Relaxed structures: Pnma ZrGe(110) on Fm-3m Rh(100)

1 cell of ZrGe(110) on 6 of Rh(100), with [001] along [011]; the film is strained by −0.4% and −0.6% in the plane and +0.5% along its normal. The learned potential PET-MAD placed the film on the substrate, for up to three pairs of terminations. DFT then relaxed up to 6 Å on each side of the interface, with the rest of the substrate held and the rest of the film rigid, and the same atoms of each slab alone.

The interface (14 Ge, 42 Rh and 14 Zr atoms), relaxed in r2SCAN+rVV10:
70
Lattice="5.3662 0 0 0 8.0494 0 0 0 38.4" pbc="T T F"
Rh 0.005 2.68 7.373
Rh 2.688 2.68 7.373
Rh 0.005 5.363 7.373
Rh 2.688 5.363 7.373
Rh 0.005 8.046 7.373
Rh 2.688 8.046 7.373
Rh 1.343 1.339 9.181
Rh 4.026 1.339 9.181
Rh 1.343 4.022 9.181
Rh 4.026 4.022 9.181
Rh 1.343 6.706 9.181
Rh 4.026 6.706 9.181
Rh 0.001 0 11.074
Rh 2.684 0 11.074
Rh 0.001 2.683 11.074
Rh 2.684 2.683 11.074
Rh 0.001 5.366 11.074
Rh 2.684 5.366 11.074
Rh 1.342 1.342 12.969
Rh 4.025 1.342 12.969
Rh 1.342 4.025 12.969
Rh 4.025 4.025 12.969
Rh 1.342 6.708 12.969
Rh 4.025 6.708 12.969
Rh 2.673 0.001 14.854
Rh 0.002 2.673 14.876
Rh 2.684 2.682 14.877
Rh 0.002 5.367 14.876
Rh 2.681 5.374 14.89
Rh 0.003 8.048 14.851
Rh 4.01 1.289 16.735
Rh 1.347 4.014 16.745
Rh 4.024 4.03 16.747
Rh 4.027 6.753 16.717
Rh 1.351 1.325 16.764
Rh 1.34 6.729 16.788
Rh 0.016 2.647 18.557
Rh 2.726 5.396 18.649
Rh 5.313 5.419 18.615
Rh 2.655 2.568 18.694
Rh 2.741 0.006 18.771
Rh 5.325 0.039 18.76
Ge 4.048 3.684 20.319
Zr 1.3 4.147 20.369
Ge 1.353 6.908 20.427
Zr 4.015 6.356 21.045
Zr 2.622 1.309 21.323
Ge 5.277 0.663 21.851
Ge 2.607 3.894 22.602
Zr 5.314 3.175 22.945
Zr 1.381 6.339 23.248
Ge 4.181 5.563 23.753
Ge 1.467 0.904 24.054
Zr 4.065 0.102 24.524
Zr 2.664 3.203 25.133
Ge 5.218 2.407 25.51
Ge 2.539 5.867 25.845
Zr 5.334 5.053 26.255
Zr 1.361 0.113 26.795
Ge 4.135 7.356 27.229
Ge 1.491 2.746 27.499
Zr 4.037 1.913 27.985
Zr 2.647 5.07 28.489
Ge 5.241 4.245 28.864
Ge 2.571 7.645 29.473
Zr 5.324 6.869 29.661
Zr 1.321 1.946 30.075
Ge 4.12 1.123 30.799
Ge 1.217 4.603 31.049
Zr 3.891 3.755 31.11

The strained slab of Pnma ZrGe(110) alone (14 Ge and 14 Zr atoms), relaxed in r2SCAN+rVV10:
28
Lattice="5.3662 0 0 0 8.0494 0 0 0 24" pbc="T T F"
Zr 1.252 4.428 6.535
Ge 3.934 3.571 6.59
Ge 1.482 7.042 6.889
Zr 4.024 6.212 7.578
Zr 2.657 1.322 7.998
Ge 5.27 0.542 8.186
Ge 2.592 3.941 8.784
Zr 5.354 3.119 9.166
Zr 1.368 6.279 9.678
Ge 4.161 5.454 10.152
Ge 1.458 0.84 10.443
Zr 4.066 0.04 10.89
Zr 2.647 3.171 11.392
Ge 5.221 2.359 11.839
Ge 2.542 5.819 12.174
Zr 5.337 5.005 12.584
Zr 1.365 0.065 13.124
Ge 4.139 7.308 13.558
Ge 1.494 2.698 13.828
Zr 4.04 1.865 14.314
Zr 2.651 5.022 14.819
Ge 5.244 4.197 15.194
Ge 2.574 7.597 15.802
Zr 5.328 6.821 15.99
Zr 1.325 1.898 16.404
Ge 4.123 1.076 17.127
Zr 3.895 3.708 17.439
Ge 1.221 4.555 17.378

The interface (14 Ge, 42 Rh and 14 Zr atoms), relaxed in r2SCAN+rVV10:
70
Lattice="5.3662 0 0 0 8.0494 0 0 0 38.4" pbc="T T F"
Rh 0.005 2.68 7.097
Rh 2.688 2.68 7.097
Rh 0.005 5.363 7.097
Rh 2.688 5.363 7.097
Rh 0.005 8.046 7.097
Rh 2.688 8.046 7.097
Rh 1.343 1.339 8.906
Rh 4.026 1.339 8.906
Rh 1.343 4.022 8.906
Rh 4.026 4.022 8.906
Rh 1.343 6.706 8.906
Rh 4.026 6.706 8.906
Rh 0.001 0 10.799
Rh 2.684 0 10.799
Rh 0.001 2.683 10.799
Rh 2.684 2.683 10.799
Rh 0.001 5.366 10.799
Rh 2.684 5.366 10.799
Rh 1.342 1.342 12.693
Rh 4.025 1.342 12.693
Rh 1.342 4.025 12.693
Rh 4.025 4.025 12.693
Rh 1.342 6.708 12.693
Rh 4.025 6.708 12.693
Rh 2.685 0.002 14.582
Rh 5.363 0.002 14.583
Rh 0.001 2.682 14.595
Rh 2.674 2.683 14.593
Rh 0 5.369 14.618
Rh 2.681 5.37 14.61
Rh 1.336 1.308 16.477
Rh 4.023 1.354 16.458
Rh 1.348 4.022 16.498
Rh 4.023 3.997 16.456
Rh 4.013 6.733 16.497
Rh 1.342 6.75 16.456
Rh 5.363 5.38 18.327
Rh 2.613 0.056 18.445
Rh 2.749 2.631 18.376
Rh 5.35 2.631 18.422
Rh 2.692 5.408 18.38
Rh 5.346 0.008 18.453
Ge 1.411 3.819 19.979
Zr 4.074 4.17 20.32
Ge 3.91 7.011 20.252
Zr 1.235 6.623 20.402
Ge 0.013 1.399 20.708
Zr 2.695 1.26 21.652
Zr 1.355 4.218 22.604
Ge 3.974 3.42 22.841
Ge 1.276 6.925 23.069
Zr 3.992 6.149 23.33
Zr 0.061 1.231 23.855
Ge 2.864 0.418 24.37
Ge 0.05 3.834 24.88
Zr 2.654 3.038 25.213
Zr 1.246 6.201 25.718
Ge 3.807 5.358 26.158
Ge 1.11 0.78 26.458
Zr 3.918 7.989 26.953
Zr 5.314 3.081 27.441
Ge 2.695 2.283 27.837
Ge 0.078 5.724 28.173
Zr 2.633 4.905 28.637
Zr 1.291 8.012 29.047
Ge 3.909 7.186 29.767
Zr 3.929 1.824 30.168
Ge 1.188 2.444 30.204
Zr 5.26 4.793 30.696
Ge 2.594 4.149 31.36

The strained slab of Pnma ZrGe(110) alone (14 Ge and 14 Zr atoms), relaxed in r2SCAN+rVV10:
28
Lattice="5.3662 0 0 0 8.0494 0 0 0 25.6" pbc="T T F"
Ge 1.259 5.087 6.923
Zr 3.988 4.395 7.566
Ge 2.713 6.753 8.077
Zr 5.323 7.389 8.07
Ge 0.007 2.01 8.482
Zr 2.622 1.194 9.2
Zr 1.256 4.315 9.614
Ge 3.816 3.49 10.078
Ge 1.187 6.945 10.406
Zr 3.94 6.14 10.819
Zr 5.327 1.234 11.294
Ge 2.763 0.4 11.804
Ge 0.058 3.857 12.102
Zr 2.629 3.041 12.542
Zr 1.222 6.203 13.047
Ge 3.783 5.36 13.487
Ge 1.085 0.782 13.787
Zr 3.894 7.991 14.282
Zr 5.289 3.083 14.77
Ge 2.671 2.285 15.166
Ge 0.053 5.726 15.502
Zr 2.609 4.907 15.966
Zr 1.266 8.014 16.376
Ge 3.884 7.188 17.096
Zr 3.904 1.826 17.497
Ge 1.164 2.446 17.533
Zr 5.235 4.795 18.025
Ge 2.569 4.151 18.689
